Relaxed structures from a DFT study of Ti at the Σ9 (114)[1-10] symmetric tilt grain boundary in fcc Cu

They can include metastable forms and reference structures, such as a clean host or a free molecule. Learned potentials proposed many of the starting structures, and made any amorphous part.

A slab (Cu215Ti), relaxed in r2SCAN with the first 32 atoms held:
216
Lattice="10.1135 0 0 5.0567 10.727 0 0 0 35.8" pbc="T T F"
Cu 0.633 1.252 16.306
Cu 3.161 1.252 16.306
Cu 5.69 1.252 16.306
Cu 8.218 1.252 16.306
Cu 4.426 5.955 16.878
Cu 6.954 5.955 16.878
Cu 9.482 5.955 16.878
Cu 12.01 5.955 16.878
Cu 6.954 10.02 17.302
Cu 9.482 10.02 17.302
Cu 12.01 10.02 17.302
Cu 14.539 10.02 17.302
Cu 1.897 2.639 17.849
Cu 4.426 2.639 17.849
Cu 6.954 2.639 17.849
Cu 9.482 2.639 17.849
Cu 5.69 8.003 17.95
Cu 8.218 8.003 17.95
Cu 10.746 8.003 17.95
Cu 13.274 8.003 17.95
Cu 3.161 4.656 18.496
Cu 5.69 4.656 18.496
Cu 8.218 4.656 18.496
Cu 10.746 4.656 18.496
Cu 0.633 0.592 18.92
Cu 3.161 0.592 18.92
Cu 5.69 0.592 18.92
Cu 8.218 0.592 18.92
Cu 4.426 6.616 19.492
Cu 6.954 6.616 19.492
Cu 9.482 6.616 19.492
Cu 12.01 6.616 19.492
Cu 5.682 8.279 6.5
Cu 8.21 8.279 6.501
Cu 10.738 8.278 6.501
Cu 13.267 8.278 6.501
Cu 9.475 6.106 6.95
Cu 4.418 6.106 6.95
Cu 6.946 6.106 6.95
Cu 12.003 6.106 6.95
Cu 6.946 10.295 7.476
Cu 9.474 10.295 7.476
Cu 12.002 10.295 7.476
Cu 14.531 10.295 7.476
Cu 3.153 4.061 7.905
Cu 5.681 4.062 7.905
Cu 8.209 4.061 7.905
Cu 10.738 4.061 7.903
Cu 4.417 8.01 8.541
Cu 6.945 8.01 8.541
Cu 9.474 8.01 8.541
Cu 12.002 8.01 8.541
Cu 3.152 1.516 8.581
Cu 5.681 1.516 8.58
Cu 8.209 1.516 8.58
Cu 10.737 1.516 8.58
Cu 4.416 5.665 9.338
Cu 6.944 5.665 9.338
Cu 9.473 5.664 9.337
Cu 12.001 5.664 9.337
Cu 5.683 9.898 9.591
Cu 8.211 9.898 9.59
Cu 10.739 9.898 9.589
Cu 13.268 9.898 9.59
Cu 1.888 3.265 9.946
Cu 4.417 3.265 9.947
Cu 6.945 3.265 9.947
Cu 9.474 3.264 9.945
Cu 5.682 7.438 10.586
Cu 8.211 7.438 10.585
Cu 10.739 7.438 10.585
Cu 13.267 7.438 10.585
Cu 1.893 0.964 10.775
Cu 4.421 0.965 10.775
Cu 6.95 0.965 10.775
Cu 9.478 0.964 10.775
Cu 3.154 5.006 11.399
Cu 5.683 5.006 11.4
Cu 8.212 5.006 11.398
Cu 10.74 5.005 11.398
Cu 4.422 9.294 11.662
Cu 6.951 9.294 11.662
Cu 9.479 9.295 11.661
Cu 12.007 9.295 11.661
Cu 3.16 2.701 12.143
Cu 5.688 2.701 12.146
Cu 8.217 2.701 12.143
Cu 10.745 2.701 12.144
Cu 4.423 6.78 12.631
Cu 6.952 6.78 12.632
Cu 9.48 6.78 12.632
Cu 12.008 6.78 12.631
Cu 0.633 0.369 12.876
Cu 3.162 0.369 12.876
Cu 5.69 0.369 12.876
Cu 8.218 0.369 12.876
Cu 4.425 4.417 13.567
Cu 6.955 4.417 13.567
Cu 9.482 4.417 13.567
Cu 12.011 4.417 13.567
Cu 5.69 8.623 13.689
Cu 8.219 8.624 13.688
Cu 10.747 8.623 13.688
Cu 13.275 8.623 13.689
Cu 1.899 2.12 14.314
Cu 4.427 2.12 14.314
Cu 6.956 2.121 14.314
Cu 9.484 2.12 14.315
Cu 3.162 6.212 14.732
Cu 5.691 6.211 14.73
Cu 8.219 6.212 14.732
Cu 10.747 6.211 14.731
Cu 6.956 10.402 14.882
Cu 9.485 10.403 14.883
Cu 12.013 10.403 14.882
Cu 14.541 10.402 14.882
Cu 4.425 8.118 15.766
Cu 6.955 8.118 15.766
Cu 9.483 8.119 15.766
Cu 12.01 8.119 15.766
Cu 3.16 3.863 15.871
Cu 5.688 3.864 15.869
Cu 8.217 3.863 15.872
Cu 10.745 3.864 15.871
Cu 4.426 9.228 19.927
Cu 6.953 9.227 19.927
Cu 9.481 9.227 19.926
Cu 12.01 9.228 19.927
Cu 3.163 2.756 20.033
Cu 5.69 2.756 20.037
Cu 8.217 2.756 20.032
Cu 10.747 2.756 20.033
Cu 3.16 5.039 20.916
Cu 5.692 5.039 20.915
Cu 8.224 5.038 20.916
Cu 10.749 5.038 20.918
Cu 4.43 0.846 21.063
Cu 6.95 0.845 21.062
Cu 1.899 0.85 21.069
Cu 9.482 0.85 21.069
Cu 5.691 7.484 21.485
Cu 8.22 7.482 21.483
Cu 10.747 7.482 21.483
Cu 13.275 7.483 21.483
Cu 1.896 3.259 22.115
Cu 4.424 3.263 22.113
Cu 6.956 3.263 22.113
Cu 9.485 3.259 22.115
Cu 5.689 9.785 22.227
Cu 8.219 9.778 22.23
Cu 10.745 9.778 22.232
Cu 13.273 9.779 22.23
Cu 4.424 5.73 22.92
Cu 6.957 5.73 22.921
Cu 9.486 5.729 22.927
Cu 12.008 5.729 22.927
Cu 3.167 1.412 23.159
Cu 5.688 1.416 23.167
Cu 8.208 1.413 23.159
Cu 10.744 1.415 23.174
Cu 4.426 8.067 23.648
Cu 6.95 8.066 23.649
Cu 9.481 8.064 23.655
Cu 12.008 8.064 23.655
Cu 3.158 3.93 24.144
Cu 5.687 3.926 24.138
Cu 8.216 3.928 24.144
Cu 10.743 3.925 24.158
Cu 6.951 10.363 24.398
Cu 9.477 10.372 24.404
Cu 12.004 10.371 24.404
Cu 14.529 10.364 24.398
Cu 3.164 6.336 25.015
Cu 5.687 6.317 25.01
Cu 8.209 6.336 25.016
Cu 10.743 6.333 25.029
Cu 1.9 2.063 25.218
Cu 4.423 2.076 25.215
Cu 6.946 2.075 25.216
Cu 9.468 2.062 25.219
Cu 5.683 8.596 25.84
Cu 8.214 8.633 25.852
Cu 10.739 8.634 25.853
Cu 13.265 8.632 25.853
Cu 6.945 4.55 26.212
Cu 9.475 4.546 26.223
Cu 12.008 4.548 26.222
Cu 4.426 4.55 26.212
Cu 0.625 0.244 26.471
Cu 3.146 0.311 26.469
Cu 5.682 0.305 26.467
Cu 8.217 0.309 26.47
Cu 4.417 6.878 27.226
Cu 6.95 6.878 27.227
Cu 9.475 6.889 27.217
Cu 12.005 6.889 27.217
Cu 5.684 2.649 27.258
Cu 3.187 2.676 27.276
Cu 8.182 2.673 27.278
Ti 10.743 2.582 27.406
Cu 6.951 9.402 27.893
Cu 9.474 9.432 27.9
Cu 12.002 9.431 27.899
Cu 14.527 9.401 27.894
Cu 3.146 4.93 28.339
Cu 5.684 4.934 28.33
Cu 8.221 4.928 28.339
Cu 10.74 4.958 28.394
Cu 5.682 0.74 28.85
Cu 3.126 0.769 28.839
Cu 8.24 0.767 28.841
Cu 0.626 0.656 28.993
Cu 4.441 2.916 29.312
Cu 6.926 2.915 29.313
Cu 1.905 2.935 29.454
Cu 9.463 2.932 29.454

A slab (Cu215Ti, net moment 1 μB), relaxed in r2SCAN with the first 32 atoms held:
216
Lattice="10.1135 0 0 5.0567 10.727 0 0 0 35.8" pbc="T T F"
Cu 0.633 1.252 16.306
Cu 3.161 1.252 16.306
Cu 5.69 1.252 16.306
Cu 8.218 1.252 16.306
Cu 4.426 5.955 16.878
Cu 6.954 5.955 16.878
Cu 9.482 5.955 16.878
Cu 12.01 5.955 16.878
Cu 6.954 10.02 17.302
Cu 9.482 10.02 17.302
Cu 12.01 10.02 17.302
Cu 14.539 10.02 17.302
Cu 1.897 2.639 17.849
Cu 4.426 2.639 17.849
Cu 6.954 2.639 17.849
Cu 9.482 2.639 17.849
Cu 5.69 8.003 17.95
Cu 8.218 8.003 17.95
Cu 10.746 8.003 17.95
Cu 13.274 8.003 17.95
Cu 3.161 4.656 18.496
Cu 5.69 4.656 18.496
Cu 8.218 4.656 18.496
Cu 10.746 4.656 18.496
Cu 0.633 0.592 18.92
Cu 3.161 0.592 18.92
Cu 5.69 0.592 18.92
Cu 8.218 0.592 18.92
Cu 4.426 6.616 19.492
Cu 6.954 6.616 19.492
Cu 9.482 6.616 19.492
Cu 12.01 6.616 19.492
Cu 5.681 8.278 6.501
Cu 8.21 8.278 6.5
Cu 10.738 8.278 6.501
Cu 13.266 8.278 6.501
Cu 4.418 6.105 6.95
Cu 6.946 6.105 6.95
Cu 9.474 6.105 6.95
Cu 12.002 6.105 6.95
Cu 6.945 10.294 7.476
Cu 9.473 10.294 7.476
Cu 12.002 10.294 7.476
Cu 14.53 10.294 7.476
Cu 3.152 4.061 7.904
Cu 5.681 4.061 7.904
Cu 8.209 4.061 7.904
Cu 10.737 4.061 7.904
Cu 4.417 8.009 8.541
Cu 6.945 8.009 8.541
Cu 9.473 8.009 8.541
Cu 12.002 8.009 8.541
Cu 3.152 1.515 8.581
Cu 5.68 1.515 8.58
Cu 8.209 1.515 8.58
Cu 10.737 1.515 8.58
Cu 4.415 5.664 9.337
Cu 6.944 5.664 9.337
Cu 9.472 5.664 9.337
Cu 12 5.664 9.338
Cu 5.683 9.897 9.589
Cu 8.211 9.897 9.59
Cu 10.739 9.897 9.589
Cu 13.268 9.897 9.589
Cu 1.888 3.264 9.946
Cu 4.417 3.264 9.946
Cu 6.945 3.264 9.946
Cu 9.473 3.264 9.946
Cu 5.682 7.437 10.585
Cu 8.21 7.437 10.585
Cu 10.738 7.437 10.585
Cu 13.267 7.437 10.585
Cu 1.893 0.964 10.775
Cu 4.421 0.964 10.775
Cu 6.95 0.964 10.775
Cu 9.478 0.964 10.775
Cu 3.154 5.005 11.399
Cu 5.683 5.005 11.398
Cu 8.211 5.005 11.398
Cu 10.739 5.005 11.399
Cu 4.422 9.294 11.661
Cu 6.95 9.294 11.661
Cu 9.479 9.294 11.661
Cu 12.007 9.294 11.661
Cu 3.16 2.7 12.143
Cu 5.688 2.7 12.143
Cu 8.217 2.7 12.144
Cu 10.745 2.7 12.144
Cu 4.423 6.779 12.631
Cu 6.951 6.78 12.631
Cu 9.479 6.779 12.632
Cu 12.008 6.779 12.631
Cu 0.633 0.368 12.876
Cu 3.161 0.368 12.876
Cu 5.69 0.368 12.876
Cu 8.218 0.368 12.876
Cu 4.425 4.417 13.567
Cu 6.954 4.416 13.566
Cu 9.482 4.416 13.567
Cu 12.01 4.416 13.568
Cu 5.69 8.623 13.688
Cu 8.219 8.623 13.688
Cu 10.747 8.622 13.688
Cu 13.275 8.622 13.688
Cu 1.899 2.12 14.314
Cu 4.427 2.12 14.314
Cu 6.956 2.12 14.313
Cu 9.484 2.12 14.314
Cu 3.162 6.211 14.731
Cu 5.69 6.211 14.732
Cu 8.218 6.211 14.731
Cu 10.747 6.211 14.731
Cu 6.956 10.402 14.883
Cu 9.485 10.402 14.882
Cu 12.013 10.402 14.882
Cu 14.541 10.402 14.882
Cu 4.425 8.118 15.766
Cu 6.954 8.119 15.766
Cu 9.482 8.119 15.767
Cu 12.01 8.119 15.766
Cu 3.16 3.864 15.87
Cu 5.688 3.863 15.87
Cu 8.216 3.863 15.871
Cu 10.744 3.864 15.871
Cu 4.424 9.227 19.927
Cu 6.954 9.227 19.928
Cu 9.484 9.227 19.928
Cu 12.01 9.227 19.93
Cu 3.161 2.755 20.032
Cu 5.69 2.754 20.033
Cu 8.219 2.754 20.033
Cu 10.746 2.755 20.032
Cu 3.164 5.04 20.917
Cu 5.694 5.037 20.913
Cu 8.219 5.037 20.912
Cu 10.748 5.04 20.916
Cu 1.897 0.849 21.069
Cu 4.426 0.847 21.069
Cu 6.954 0.847 21.07
Cu 9.482 0.847 21.069
Cu 5.69 7.482 21.483
Cu 8.221 7.481 21.483
Cu 10.749 7.482 21.488
Cu 13.275 7.482 21.487
Cu 1.897 3.265 22.107
Cu 4.426 3.257 22.11
Cu 6.954 3.258 22.11
Cu 9.482 3.259 22.111
Cu 5.69 9.779 22.228
Cu 8.217 9.778 22.228
Cu 10.747 9.778 22.236
Cu 13.273 9.778 22.236
Cu 4.426 5.727 22.92
Cu 6.954 5.725 22.918
Cu 9.482 5.728 22.92
Cu 12.011 5.731 22.927
Cu 3.155 1.422 23.167
Cu 5.688 1.417 23.174
Cu 8.215 1.418 23.174
Cu 10.748 1.422 23.167
Cu 6.952 8.056 23.647
Cu 4.426 8.058 23.653
Cu 9.479 8.058 23.653
Cu 12.009 8.06 23.663
Cu 3.156 3.928 24.137
Cu 5.685 3.928 24.14
Cu 8.216 3.928 24.141
Cu 10.746 3.929 24.137
Cu 6.948 10.36 24.396
Cu 9.465 10.373 24.388
Cu 12.005 10.373 24.403
Cu 14.546 10.373 24.387
Cu 3.153 6.324 25.047
Cu 5.689 6.315 25.018
Cu 8.211 6.314 25.018
Cu 10.747 6.324 25.048
Cu 1.891 2.062 25.22
Cu 4.412 2.076 25.218
Cu 6.947 2.084 25.223
Cu 9.483 2.077 25.218
Cu 5.69 8.612 25.849
Cu 8.205 8.612 25.848
Cu 10.726 8.644 25.837
Cu 13.283 8.645 25.837
Cu 4.413 4.516 26.217
Cu 6.948 4.528 26.221
Cu 9.483 4.516 26.217
Cu 12.005 4.511 26.226
Cu 5.665 0.317 26.45
Cu 8.227 0.317 26.45
Cu 0.626 0.275 26.466
Cu 3.153 0.274 26.465
Cu 4.466 6.841 27.226
Cu 9.43 6.842 27.226
Cu 6.947 6.864 27.234
Cu 3.155 2.611 27.274
Cu 5.68 2.639 27.275
Cu 8.213 2.64 27.275
Cu 10.739 2.611 27.274
Ti 12.004 6.959 27.405
Cu 6.946 9.396 27.899
Cu 9.502 9.378 27.903
Cu 14.504 9.379 27.904
Cu 12.003 9.537 27.901
Cu 5.684 4.91 28.347
Cu 8.209 4.91 28.346
Cu 3.176 4.871 28.367
Cu 10.717 4.87 28.368
Cu 0.626 0.702 28.853
Cu 3.154 0.702 28.853
Cu 5.672 0.739 28.863
Cu 8.22 0.739 28.863
Cu 1.89 2.872 29.317
Cu 4.42 2.87 29.333
Cu 6.947 2.897 29.314
Cu 9.473 2.87 29.333
